Relaxed structures from a DFT study of these cases:
- tetrakis(dimethylamido)hafnium adsorbed on a full inhibitor layer of 1,3-dimethylimidazol-2-ylidene (bound by IMe + H* → C5H9N2*; 0.8 per nm²) on amorphous HfO2 with 6.7 OH per nm²
- the reaction O-H* + Hf(NMe2)4 → O-Hf(NMe2)3* + HNMe2 (Hf(NMe2)4 = tetrakis(dimethylamido)hafnium) at a full inhibitor layer of 1,3-dimethylimidazol-2-ylidene (bound by IMe + H* → C5H9N2*; 0.8 per nm²) on amorphous HfO2 with 6.7 OH per nm²
- the reaction Hf(NMe2)4 → HfC8H24N4(H)* (in which the surface's O-H bond parts, with what it took from the surface in brackets; Hf(NMe2)4 = tetrakis(dimethylamido)hafnium) at a full inhibitor layer of 1,3-dimethylimidazol-2-ylidene (bound by IMe + H* → C5H9N2*; 0.8 per nm²) on amorphous HfO2 with 6.7 OH per nm²

They can include metastable forms and reference structures, such as a clean host or a free molecule. Learned potentials proposed many of the starting structures, and made any amorphous part.

A slab (C13H46Hf29N6O63), relaxed in r2SCAN+rVV10 with the first 49 atoms held:
157
Lattice="11.0452 0 0 -0.3012 10.8186 0 0 0 32.5" pbc="T T F"
H 3.936 6.808 6
O 4.147 7.473 6.655
H 0.503 1.544 7.021
H 2.618 3.776 7.005
O 1.034 0.885 7.479
O 1.971 3.436 7.627
H 6.892 8.544 7.691
O 1.544 9.102 7.869
O 9.528 8.735 8.066
Hf 3.057 7.979 8.209
H 4.377 10.627 8.22
O 2.018 6.307 8.3
O 4.565 9.685 8.312
O 6.901 8.257 8.61
Hf -0.088 9.996 8.559
O 10.165 4.413 8.75
Hf 2.333 1.742 8.914
O 4.261 1.958 8.916
Hf 1.026 4.792 8.981
H 6.879 6.044 8.958
O 9.872 0.572 9.287
O 6.962 5.309 9.578
O 7.571 2.533 9.751
Hf 8.725 8.243 9.782
O 1.72 0.124 9.932
Hf 5.617 9.168 10.042
O 1.548 3.061 10.13
Hf 8.717 4.309 10.109
O 3.958 7.954 10.117
Hf 5.618 2.347 10.356
O 9.403 6.454 10.389
O 10.53 9.066 10.431
O 5.564 0.263 10.567
Hf 8.797 1.012 10.78
O 7.66 9.826 10.836
O 0.983 5.385 10.872
O 5.046 4.194 10.951
O 6.887 7.56 10.973
O 9.74 2.813 11.216
Hf 6.206 5.764 11.69
O 1.466 8.172 11.661
Hf 0.733 10.249 11.7
Hf -0.152 6.857 11.828
Hf 0.517 3.438 11.92
O 7.726 4.499 11.956
O 4.279 2.079 12.061
O 6.846 1.814 12.203
Hf 3.387 7.977 12.179
O 5.192 9.052 12.168
O 9.95 0.19 12.276
O 4.173 6.148 12.35
O 0.99 1.497 12.364
O 10.287 5.042 12.611
O 2.774 10.179 12.567
Hf 5.142 0.319 12.65
Hf 4.015 3.952 12.778
O 9.407 8.103 12.815
Hf 7.375 8.704 12.753
O 2.042 4.104 13.159
O 6.772 6.895 13.451
O 6.681 10.472 13.508
Hf 7.419 3.168 13.6
O 5.784 4.386 13.578
O 0.415 9.909 13.733
O 0.423 6.846 13.943
Hf 10.755 1.075 14.005
O 8.822 1.776 14.325
O -0.039 3.149 14.257
O 2.994 8.089 14.278
O 4.422 0.15 14.54
O 3.856 2.767 14.506
Hf 10.283 5.129 14.599
Hf 2.244 10.102 14.742
Hf 10.126 8.623 14.758
O 8.309 4.709 14.866
O 7.894 8.745 14.888
O 6.458 1.956 15.025
H 5.607 5.132 14.995
O 1.551 1.195 15.076
Hf 1.968 3.32 15.123
Hf 7.788 0.227 15.172
Hf 7.48 6.66 15.347
O 3.191 5.192 15.352
Hf 1.905 6.836 15.427
O 9.549 10.542 15.419
O 9.52 6.837 15.62
O 0.768 5.004 15.927
O 5.779 5.565 15.886
O 0.944 8.646 15.886
Hf 4.622 1.623 15.969
O 6.356 0.119 16.721
H 6.383 3.376 16.716
O 3.112 10.709 16.666
O 3.076 2.954 16.867
H 5.692 10.101 17.043
Hf 4.149 4.802 17.089
O 5.558 3.187 17.179
O 7.11 7.336 17.24
O 3.029 6.917 17.313
H 3.618 7.693 17.278
H 0.023 10.779 17.304
H 2.615 10.679 17.487
H 1.281 1.429 17.605
H -0.061 3.582 17.617
H 7.587 8.084 17.601
H 9.122 5.284 17.655
C 10.196 2.903 17.907
H 7.449 4.724 17.928
C 0.478 0.798 17.984
N 10.296 1.583 18.057
H 5.968 6.554 18.107
N 8.936 3.266 18.163
C 8.48 4.65 18.264
H 1.248 8.372 18.342
C 9.057 1.084 18.387
C 8.202 2.141 18.459
O 5.271 5.977 18.521
H 8.893 0.033 18.55
H 7.143 2.188 18.65
H 1.176 5.09 18.568
H 1.573 3.368 18.836
H -0.002 7.281 18.94
H 0.719 0.442 18.987
H 4.502 0.041 19.063
N 3.169 4.691 19.118
H 6.423 9.726 19.106
C 1.748 4.394 19.187
H 8.532 4.973 19.304
C 0.79 7.99 19.255
N 4.529 8.786 19.381
H 2.744 9.895 19.422
H 3.616 2.654 19.513
C 3.808 10.011 19.65
Hf 3.719 6.844 19.716
H 6.482 8.038 19.654
C 5.921 8.971 19.74
H 4.952 3.78 19.804
H 0.269 8.825 19.757
C 3.872 3.655 19.887
N 1.754 7.374 20.134
H 1.368 4.462 20.217
H 3.875 10.312 20.711
H 6.029 9.322 20.782
H 3.605 3.701 20.952
H 6 5.116 21.1
H 0.236 6.3 21.146
C 1.1 6.954 21.356
N 4.533 6.538 21.564
C 5.658 5.716 21.944
H 0.712 7.811 21.931
H 1.781 6.397 22.003
H 6.506 6.334 22.279
H 3.406 8.16 22.298
C 4.186 7.467 22.624
H 5.414 5.032 22.772
H 5.055 8.066 22.931
H 3.815 6.948 23.522

A slab (C13H46Hf29N6O63), relaxed in r2SCAN+rVV10 with the first 49 atoms held:
157
Lattice="11.0452 0 0 -0.3012 10.8186 0 0 0 32.5" pbc="T T F"
H 3.936 6.808 6
O 4.147 7.473 6.655
H 0.503 1.544 7.021
H 2.618 3.776 7.005
O 1.034 0.885 7.479
O 1.971 3.436 7.627
H 6.892 8.544 7.691
O 1.544 9.102 7.869
O 9.528 8.735 8.066
Hf 3.057 7.979 8.209
H 4.377 10.627 8.22
O 2.018 6.307 8.3
O 4.565 9.685 8.312
O 6.901 8.257 8.61
Hf -0.088 9.996 8.559
O 10.165 4.413 8.75
Hf 2.333 1.742 8.914
O 4.261 1.958 8.916
Hf 1.026 4.792 8.981
H 6.879 6.044 8.958
O 9.872 0.572 9.287
O 6.962 5.309 9.578
O 7.571 2.533 9.751
Hf 8.725 8.243 9.782
O 1.72 0.124 9.932
Hf 5.617 9.168 10.042
O 1.548 3.061 10.13
Hf 8.717 4.309 10.109
O 3.958 7.954 10.117
Hf 5.618 2.347 10.356
O 9.403 6.454 10.389
O 10.53 9.066 10.431
O 5.564 0.263 10.567
Hf 8.797 1.012 10.78
O 7.66 9.826 10.836
O 0.983 5.385 10.872
O 5.046 4.194 10.951
O 6.887 7.56 10.973
O 9.74 2.813 11.216
Hf 6.206 5.764 11.69
O 1.466 8.172 11.661
Hf 0.733 10.249 11.7
Hf -0.152 6.857 11.828
Hf 0.517 3.438 11.92
O 7.726 4.499 11.956
O 4.279 2.079 12.061
O 6.846 1.814 12.203
Hf 3.387 7.977 12.179
O 5.192 9.052 12.168
O 9.966 0.183 12.265
O 4.175 6.148 12.346
O 1.001 1.496 12.369
O 10.279 5.043 12.603
O 2.785 10.197 12.587
Hf 5.126 0.313 12.664
Hf 7.378 8.7 12.746
Hf 4.012 3.96 12.78
O 9.412 8.107 12.816
O 2.038 4.099 13.144
O 6.777 6.885 13.448
O 6.691 10.468 13.474
Hf 7.416 3.161 13.596
O 5.78 4.375 13.591
O 0.438 9.908 13.737
O 0.422 6.842 13.937
Hf 10.76 1.073 13.997
O -0.047 3.15 14.233
O 8.829 1.779 14.323
O 3.011 8.103 14.272
O 3.828 2.721 14.484
O 4.472 0.08 14.598
Hf 10.277 5.129 14.587
Hf 10.148 8.614 14.752
Hf 2.253 10.094 14.771
O 8.301 4.71 14.865
O 7.882 8.737 14.886
O 6.451 1.923 15.001
H 5.602 5.124 15
Hf 7.803 0.211 15.138
O 1.514 1.198 15.114
Hf 1.949 3.324 15.11
O 3.23 5.174 15.255
Hf 7.471 6.649 15.335
Hf 1.942 6.805 15.407
O 9.551 10.526 15.382
O 9.513 6.835 15.607
Hf 4.623 1.664 15.946
O 0.775 4.991 15.895
O 5.768 5.567 15.889
O 0.972 8.624 15.886
O 3.336 0.065 16.725
O 6.558 0.127 16.819
H 6.406 3.4 16.845
O 3.051 3.032 16.859
Hf 4.131 4.843 17.08
H 5.922 10.094 17.126
O 5.525 3.186 17.169
O 7.123 7.385 17.243
H 2.626 0.39 17.29
H 10.76 1.023 17.299
O 2.851 6.604 17.302
H 7.503 8.248 17.423
H 0.184 3.637 17.808
H 10.698 6.112 17.838
H 9.247 0.384 17.954
H 3.039 7.232 18.048
C 10.057 1.087 18.129
C 10.198 3.555 18.101
H 5.998 6.555 18.083
N 9.493 2.429 18.212
H 9.04 6.621 18.228
H 4.116 9.613 18.256
N 9.403 4.584 18.392
O 5.355 5.927 18.505
C 9.859 5.966 18.514
H 7.432 1.998 18.636
C 8.199 2.75 18.557
C 8.141 4.108 18.67
H 1.504 4.989 18.842
H 1.804 3.237 18.916
H 7.307 4.764 18.879
H 1.748 9.051 18.902
H 5.433 8.667 18.985
H 10.554 0.846 19.07
C 4.447 9.107 19.172
H 3.964 2.382 19.275
N 3.458 4.445 19.335
C 2.025 4.201 19.393
H 10.159 6.148 19.547
N 3.5 8.078 19.579
H 7.184 7.196 19.767
C 2.183 8.637 19.825
C 4.17 3.28 19.874
H 5.249 3.449 19.852
H 4.57 9.877 19.95
H 1.508 7.863 20.199
Hf 4.266 6.282 20.293
H 1.628 4.181 20.415
H 2.214 9.446 20.572
C 7.272 6.947 20.826
H 3.88 3.063 20.911
H 8.08 6.2 20.927
N 6.026 6.451 21.366
H 7.618 7.849 21.358
N 3.068 5.964 21.955
H 2.548 3.946 22.224
H 3.545 8.014 22.213
C 2.443 4.912 22.714
C 3.013 7.202 22.722
C 6.212 6.098 22.76
H 1.366 5.094 22.872
H 7.008 5.345 22.877
H 1.977 7.539 22.879
H 5.296 5.685 23.18
H 6.509 6.969 23.366
H 2.892 4.821 23.717
H 3.477 7.087 23.714

A slab (C13H46Hf29N6O63), relaxed in r2SCAN+rVV10 with the first 49 atoms held:
157
Lattice="11.0452 0 0 -0.3012 10.8186 0 0 0 32.5" pbc="T T F"
H 3.936 6.808 6
O 4.147 7.473 6.655
H 0.503 1.544 7.021
H 2.618 3.776 7.005
O 1.034 0.885 7.479
O 1.971 3.436 7.627
H 6.892 8.544 7.691
O 1.544 9.102 7.869
O 9.528 8.735 8.066
Hf 3.057 7.979 8.209
H 4.377 10.627 8.22
O 2.018 6.307 8.3
O 4.565 9.685 8.312
O 6.901 8.257 8.61
Hf -0.088 9.996 8.559
O 10.165 4.413 8.75
Hf 2.333 1.742 8.914
O 4.261 1.958 8.916
Hf 1.026 4.792 8.981
H 6.879 6.044 8.958
O 9.872 0.572 9.287
O 6.962 5.309 9.578
O 7.571 2.533 9.751
Hf 8.725 8.243 9.782
O 1.72 0.124 9.932
Hf 5.617 9.168 10.042
O 1.548 3.061 10.13
Hf 8.717 4.309 10.109
O 3.958 7.954 10.117
Hf 5.618 2.347 10.356
O 9.403 6.454 10.389
O 10.53 9.066 10.431
O 5.564 0.263 10.567
Hf 8.797 1.012 10.78
O 7.66 9.826 10.836
O 0.983 5.385 10.872
O 5.046 4.194 10.951
O 6.887 7.56 10.973
O 9.74 2.813 11.216
Hf 6.206 5.764 11.69
O 1.466 8.172 11.661
Hf 0.733 10.249 11.7
Hf -0.152 6.857 11.828
Hf 0.517 3.438 11.92
O 7.726 4.499 11.956
O 4.279 2.079 12.061
O 6.846 1.814 12.203
Hf 3.387 7.977 12.179
O 5.192 9.052 12.168
O 9.95 0.192 12.276
O 0.991 1.497 12.365
O 4.172 6.147 12.35
O 10.287 5.039 12.61
O 2.774 10.179 12.568
Hf 5.139 0.317 12.652
Hf 4.015 3.951 12.779
O 9.406 8.103 12.814
Hf 7.373 8.705 12.753
O 2.042 4.104 13.163
O 6.77 6.896 13.451
O 6.678 10.472 13.509
Hf 7.416 3.168 13.6
O 5.783 4.386 13.579
O 0.415 9.911 13.731
O 0.422 6.843 13.935
Hf 10.756 1.075 14.005
O 8.822 1.777 14.323
O -0.037 3.147 14.262
O 3.002 8.087 14.275
O 4.42 0.15 14.543
O 3.856 2.765 14.508
Hf 10.282 5.126 14.597
Hf 2.241 10.102 14.746
Hf 10.125 8.625 14.755
O 8.309 4.709 14.865
O 7.895 8.746 14.887
O 6.458 1.958 15.03
H 5.606 5.132 15.005
O 1.555 1.191 15.08
Hf 1.971 3.32 15.127
Hf 7.79 0.228 15.171
Hf 7.482 6.659 15.347
O 3.193 5.188 15.36
Hf 1.903 6.834 15.411
O 9.551 10.542 15.417
O 9.523 6.838 15.617
O 0.768 5.006 15.926
O 5.782 5.566 15.894
O 0.947 8.645 15.873
Hf 4.62 1.62 15.974
O 6.36 0.116 16.72
H 6.38 3.368 16.714
O 3.122 10.69 16.678
O 3.077 2.948 16.872
H 5.705 10.093 17.035
Hf 4.152 4.799 17.1
O 5.557 3.185 17.184
O 7.115 7.335 17.237
H 3.61 7.701 17.205
O 3.016 6.936 17.293
H 0.026 10.748 17.289
H 2.625 10.64 17.498
H 1.29 1.386 17.624
H -0.038 3.536 17.607
H 7.614 8.077 17.583
H 9.203 5.264 17.686
H 7.507 4.722 17.809
C 10.213 2.867 17.9
C 0.479 0.754 17.986
N 10.302 1.547 18.057
N 8.955 3.241 18.145
H 5.916 6.586 18.119
H 0.626 6.993 18.118
C 8.505 4.628 18.229
C 9.058 1.06 18.386
C 8.21 2.124 18.446
H 1.148 4.952 18.497
O 5.222 6.014 18.532
H 8.886 0.012 18.558
H 7.152 2.182 18.637
H 0.07 8.525 18.774
H 1.618 3.292 18.933
H 0.707 0.379 18.986
N 3.143 4.722 19.106
C 0.449 7.526 19.052
H 6.538 9.639 19.076
H 4.419 10.809 19.09
C 1.742 4.353 19.189
H 8.469 4.934 19.275
H 3.801 2.743 19.516
N 4.662 8.743 19.506
H 2.933 9.938 19.539
Hf 3.591 6.921 19.645
H 10.676 7.013 19.588
H 6.611 7.957 19.635
C 4.006 10.015 19.737
C 6.076 8.9 19.758
C 3.907 3.762 19.918
H 4.965 4.027 19.931
N 1.64 7.605 19.858
H 1.337 4.503 20.202
H 6.27 9.264 20.782
H 1.001 9.368 20.849
H 4.125 10.367 20.778
H 3.55 3.755 20.954
C 1.349 8.345 21.074
H 6.046 6.721 21.408
N 3.976 6.417 21.599
H 0.555 7.864 21.668
H 2.235 8.434 21.707
H 2.015 5.887 22.125
C 5.314 6.375 22.141
H 5.601 5.35 22.434
C 3.018 5.915 22.556
H 3.267 4.895 22.892
H 5.419 7.006 23.039
H 2.976 6.541 23.462

A slab (C5H22Hf28N2O63), relaxed in r2SCAN+rVV10 with the first 49 atoms held:
120
Lattice="11.0452 0 0 -0.3012 10.8186 0 0 0 27.5" pbc="T T F"
H 3.936 6.808 6
O 4.147 7.473 6.655
H 0.503 1.544 7.021
H 2.618 3.776 7.005
O 1.034 0.885 7.479
O 1.971 3.436 7.627
H 6.892 8.544 7.691
O 1.544 9.102 7.869
O 9.528 8.735 8.066
Hf 3.057 7.979 8.209
H 4.377 10.627 8.22
O 2.018 6.307 8.3
O 4.565 9.685 8.312
O 6.901 8.257 8.61
Hf -0.088 9.996 8.559
O 10.165 4.413 8.75
Hf 2.333 1.742 8.914
O 4.261 1.958 8.916
Hf 1.026 4.792 8.981
H 6.879 6.044 8.958
O 9.872 0.572 9.287
O 6.962 5.309 9.578
O 7.571 2.533 9.751
Hf 8.725 8.243 9.782
O 1.72 0.124 9.932
Hf 5.617 9.168 10.042
O 1.548 3.061 10.13
Hf 8.717 4.309 10.109
O 3.958 7.954 10.117
Hf 5.618 2.347 10.356
O 9.403 6.454 10.389
O 10.53 9.066 10.431
O 5.564 0.263 10.567
Hf 8.797 1.012 10.78
O 7.66 9.826 10.836
O 0.983 5.385 10.872
O 5.046 4.194 10.951
O 6.887 7.56 10.973
O 9.74 2.813 11.215
Hf 6.206 5.764 11.69
O 1.466 8.172 11.661
Hf 0.733 10.249 11.7
Hf -0.152 6.857 11.828
Hf 0.517 3.438 11.92
O 7.726 4.499 11.956
O 4.279 2.079 12.061
O 6.846 1.814 12.203
Hf 3.387 7.977 12.179
O 5.192 9.052 12.168
O 9.952 0.185 12.279
O 4.179 6.146 12.34
O 0.992 1.489 12.361
O 10.282 5.042 12.606
O 2.779 10.187 12.572
Hf 5.145 0.317 12.653
Hf 7.382 8.7 12.749
Hf 4.015 3.962 12.79
O 9.412 8.107 12.821
O 2.042 4.062 13.137
O 6.779 6.896 13.46
O 6.694 10.466 13.493
Hf 7.437 3.158 13.591
O 5.798 4.375 13.575
O 0.431 9.91 13.739
O 0.405 6.848 13.939
Hf 10.77 1.073 14.004
O -0.046 3.147 14.235
O 8.836 1.772 14.32
O 2.998 8.103 14.265
O 3.863 2.76 14.54
O 4.452 0.108 14.561
Hf 10.267 5.126 14.59
Hf 10.145 8.622 14.764
Hf 2.26 10.082 14.75
O 8.303 4.707 14.875
H 5.682 5.079 14.888
O 7.907 8.757 14.894
O 6.461 1.922 14.99
O 1.56 1.207 15.092
Hf 1.952 3.33 15.114
O 3.221 5.223 15.149
Hf 7.813 0.214 15.155
Hf 7.476 6.687 15.37
Hf 1.911 6.804 15.396
O 9.575 10.543 15.428
O 9.516 6.84 15.64
O 5.799 5.517 15.808
O 0.774 4.982 15.881
O 0.972 8.642 15.887
Hf 4.647 1.611 15.957
O 6.433 0.108 16.742
H 6.41 3.324 16.708
O 3.125 10.755 16.713
O 3.033 3.101 16.917
Hf 4.205 4.837 16.936
H 5.782 10.065 17.002
O 5.567 3.133 17.138
O 6.99 7.371 17.232
H 0.512 0.244 17.285
O 2.811 6.507 17.281
H 2.833 0.004 17.463
H 7.514 8.11 17.549
H 9.173 5.488 17.682
H 1.455 1.668 17.804
H 0.144 3.806 17.915
H 7.533 4.857 18.013
C 0.626 1.005 18.057
N 10.447 1.792 18.112
C 10.366 3.124 18.079
H 2.962 7.043 18.061
N 9.083 3.469 18.221
H 9.007 0.215 18.306
C 9.183 1.275 18.264
C 8.324 2.328 18.34
C 8.577 4.837 18.319
H 7.251 2.367 18.438
H 5.601 6.376 18.443
O 5.021 5.612 18.579
H 0.788 0.546 19.033
H 8.639 5.173 19.354

A slab (C13H46Hf29N6O63), relaxed in r2SCAN+rVV10 with the first 49 atoms held:
157
Lattice="11.0452 0 0 -0.3012 10.8186 0 0 0 32.5" pbc="T T F"
H 3.936 6.808 6
O 4.147 7.473 6.655
H 0.503 1.544 7.021
H 2.618 3.776 7.005
O 1.034 0.885 7.479
O 1.971 3.436 7.627
H 6.892 8.544 7.691
O 1.544 9.102 7.869
O 9.528 8.735 8.066
Hf 3.057 7.979 8.209
H 4.377 10.627 8.22
O 2.018 6.307 8.3
O 4.565 9.685 8.312
O 6.901 8.257 8.61
Hf -0.088 9.996 8.559
O 10.165 4.413 8.75
Hf 2.333 1.742 8.914
O 4.261 1.958 8.916
Hf 1.026 4.792 8.981
H 6.879 6.044 8.958
O 9.872 0.572 9.287
O 6.962 5.309 9.578
O 7.571 2.533 9.751
Hf 8.725 8.243 9.782
O 1.72 0.124 9.932
Hf 5.617 9.168 10.042
O 1.548 3.061 10.13
Hf 8.717 4.309 10.109
O 3.958 7.954 10.117
Hf 5.618 2.347 10.356
O 9.403 6.454 10.389
O 10.53 9.066 10.431
O 5.564 0.263 10.567
Hf 8.797 1.012 10.78
O 7.66 9.826 10.836
O 0.983 5.385 10.872
O 5.046 4.194 10.951
O 6.887 7.56 10.973
O 9.74 2.813 11.216
Hf 6.206 5.764 11.69
O 1.466 8.172 11.661
Hf 0.733 10.249 11.7
Hf -0.152 6.857 11.828
Hf 0.517 3.438 11.92
O 7.726 4.499 11.956
O 4.279 2.079 12.061
O 6.846 1.814 12.203
Hf 3.387 7.977 12.179
O 5.192 9.052 12.168
O 9.957 0.183 12.271
O 4.181 6.151 12.345
O 0.999 1.491 12.367
O 10.285 5.044 12.608
O 2.781 10.185 12.58
Hf 5.133 0.316 12.657
Hf 7.379 8.702 12.747
Hf 4.02 3.963 12.78
O 9.411 8.102 12.812
O 2.044 4.087 13.128
O 6.773 6.891 13.451
O 6.689 10.472 13.486
Hf 7.427 3.171 13.593
O 5.79 4.382 13.589
O 0.431 9.909 13.731
Hf 10.759 1.071 13.995
O 0.405 6.854 13.961
O -0.042 3.148 14.227
O 8.832 1.782 14.312
O 3.006 8.099 14.29
O 3.85 2.726 14.474
O 4.455 0.101 14.576
Hf 10.29 5.144 14.594
Hf 2.256 10.074 14.744
Hf 10.15 8.609 14.753
O 8.31 4.724 14.867
O 7.902 8.743 14.876
O 6.473 1.955 15.033
H 5.61 5.142 14.994
Hf 7.812 0.218 15.144
O 1.536 1.191 15.102
Hf 1.956 3.313 15.083
O 3.221 5.173 15.208
Hf 7.476 6.664 15.344
O 9.56 10.539 15.41
Hf 1.949 6.807 15.482
O 9.515 6.842 15.655
Hf 4.635 1.656 15.942
O 0.777 4.961 15.906
O 5.767 5.581 15.888
O 0.963 8.663 15.885
O 3.382 0.003 16.745
O 6.443 0.065 16.722
O 3.066 2.993 16.824
H 6.375 3.399 16.774
H 5.848 9.98 16.89
Hf 4.084 4.85 17.027
H 0.812 1.048 17.111
O 5.53 3.201 17.197
O 7.104 7.387 17.25
H 2.683 0.337 17.315
O 2.82 6.65 17.319
H 10.87 3.481 17.51
H 9.097 5.295 17.599
H 7.791 7.972 17.58
H 10.628 10.503 17.716
C 10.065 2.87 17.897
C 0.214 0.692 17.953
H 7.42 4.823 17.993
H 3.762 9.329 18.025
N 10.092 1.551 18.099
H 5.862 6.618 18.11
N 8.857 3.322 18.242
H 0.772 8.131 18.185
C 8.465 4.727 18.28
O 5.138 6.073 18.499
C 8.863 1.152 18.568
H 1.154 4.726 18.558
C 8.084 2.263 18.657
H 8.642 0.119 18.769
H 1.754 3.068 18.791
H 10.638 6.95 18.756
H 0.782 0.709 18.885
H 7.046 2.392 18.913
H 5.943 8.717 18.855
N 3.873 9.079 19.013
C 0.331 7.702 19.088
C 1.789 4.093 19.182
N 3.155 4.596 19.156
H 5.519 10.412 19.212
H 8.589 5.109 19.294
Hf 3.298 6.79 19.378
C 5.264 9.365 19.411
H 1.937 9.795 19.428
H 3.526 0.208 19.574
H 3.982 2.699 19.593
H 10.803 8.496 19.603
C 2.962 9.976 19.747
C 3.994 3.729 19.979
H 5.024 4.083 19.972
N 1.331 7.128 19.96
H 1.38 4.09 20.203
H 5.37 9.152 20.475
H 6.002 6.008 20.733
H 3.032 9.767 20.813
H -0.089 5.877 20.899
H 3.644 3.707 21.022
C 0.708 6.597 21.151
N 4.197 6.938 21.263
C 5.534 6.485 21.594
H 1.435 6.077 21.779
H 0.237 7.386 21.761
H 6.18 7.322 21.911
H 2.637 7.998 22.201
H 5.524 5.768 22.43
C 3.637 7.621 22.412
H 4.263 8.478 22.719
H 3.57 6.959 23.291

A slab (C11H39Hf29N5O63), relaxed in r2SCAN+rVV10 with the first 49 atoms held:
147
Lattice="11.0452 0 0 -0.3012 10.8186 0 0 0 32.5" pbc="T T F"
H 3.936 6.808 6
O 4.147 7.473 6.655
H 0.503 1.544 7.021
H 2.618 3.776 7.005
O 1.034 0.885 7.479
O 1.971 3.436 7.627
H 6.892 8.544 7.691
O 1.544 9.102 7.869
O 9.528 8.735 8.066
Hf 3.057 7.979 8.209
H 4.377 10.627 8.22
O 2.018 6.307 8.3
O 4.565 9.685 8.312
O 6.901 8.257 8.61
Hf -0.088 9.996 8.559
O 10.165 4.413 8.75
Hf 2.333 1.742 8.914
O 4.261 1.958 8.916
Hf 1.026 4.792 8.981
H 6.879 6.044 8.958
O 9.872 0.572 9.287
O 6.962 5.309 9.578
O 7.571 2.533 9.751
Hf 8.725 8.243 9.782
O 1.72 0.124 9.932
Hf 5.617 9.168 10.042
O 1.548 3.061 10.13
Hf 8.717 4.309 10.109
O 3.958 7.954 10.117
Hf 5.618 2.347 10.356
O 9.403 6.454 10.389
O 10.53 9.066 10.431
O 5.564 0.263 10.567
Hf 8.797 1.012 10.78
O 7.66 9.826 10.836
O 0.983 5.385 10.872
O 5.046 4.194 10.951
O 6.887 7.56 10.973
O 9.74 2.813 11.216
Hf 6.206 5.764 11.69
O 1.466 8.172 11.661
Hf 0.733 10.249 11.7
Hf -0.152 6.857 11.828
Hf 0.517 3.438 11.92
O 7.726 4.499 11.956
O 4.279 2.079 12.061
O 6.846 1.814 12.203
Hf 3.387 7.977 12.179
O 5.192 9.052 12.168
O 9.949 0.187 12.278
O 4.174 6.145 12.347
O 0.991 1.492 12.365
O 10.287 5.039 12.607
O 2.779 10.187 12.57
Hf 5.13 0.313 12.653
Hf 4.019 3.956 12.787
O 9.406 8.102 12.814
Hf 7.376 8.706 12.751
O 2.044 4.084 13.148
O 6.773 6.894 13.451
O 6.679 10.471 13.507
Hf 7.427 3.162 13.596
O 5.792 4.378 13.584
O 0.425 9.913 13.734
O 0.412 6.848 13.936
Hf 10.758 1.07 14.003
O -0.042 3.145 14.244
O 8.825 1.77 14.324
O 3.01 8.106 14.266
O 3.86 2.747 14.515
O 4.436 0.135 14.56
Hf 10.291 5.132 14.593
Hf 10.141 8.617 14.755
Hf 2.25 10.092 14.756
O 8.316 4.712 14.86
O 7.899 8.743 14.885
O 6.466 1.955 15.042
H 5.64 5.103 14.97
O 1.55 1.196 15.091
Hf 1.96 3.312 15.108
Hf 7.797 0.216 15.17
O 3.229 5.182 15.244
Hf 7.487 6.658 15.342
Hf 1.94 6.825 15.409
O 9.557 10.537 15.421
O 9.525 6.835 15.629
O 0.786 4.982 15.907
O 5.793 5.536 15.871
O 0.953 8.647 15.873
Hf 4.634 1.625 15.971
O 6.388 0.095 16.738
O 3.128 10.732 16.703
H 6.37 3.386 16.751
O 3.054 3.015 16.883
Hf 4.137 4.826 17.023
H 5.701 10.062 16.979
O 5.539 3.19 17.203
O 2.866 6.785 17.242
O 7.119 7.344 17.236
H 0.049 10.743 17.288
H 2.603 10.719 17.506
H 1.324 1.371 17.64
H 9.22 5.279 17.595
H 7.631 8.073 17.59
H 0.048 3.534 17.653
C 10.279 2.877 17.92
H 7.546 4.737 17.887
C 0.507 0.743 17.992
H 5.937 6.614 18.049
N 10.341 1.552 18.055
N 9.019 3.266 18.132
C 8.579 4.657 18.218
C 9.081 1.08 18.338
H 0.367 7.177 18.342
C 8.248 2.155 18.39
O 5.219 6.053 18.447
H 8.886 0.031 18.476
H 7.185 2.226 18.55
H 1.215 4.944 18.651
H 0.721 0.358 18.991
H 1.77 3.311 19.082
Hf 3.412 7.012 19.094
N 3.225 4.821 19.237
C 1.843 4.376 19.343
H 8.642 4.993 19.254
H 4.492 10.655 19.288
C 0.304 7.463 19.395
H 10.807 8.424 19.437
H 6.537 9.32 19.443
H 2.941 9.912 19.74
H 4.014 2.925 19.759
N 4.579 8.594 19.791
H 10.718 6.725 19.92
H 5.098 4.303 20.042
N 1.619 7.576 19.988
H 6.435 7.635 19.991
C 4.013 9.92 19.957
C 4.061 3.973 20.088
C 5.988 8.623 20.104
H 1.444 4.515 20.358
H 4.139 10.293 20.987
H 3.724 4.004 21.133
H 6.168 8.967 21.136
C 1.523 8.044 21.354
H 1.026 9.027 21.415
H 2.516 8.152 21.798
H 0.941 7.357 21.989
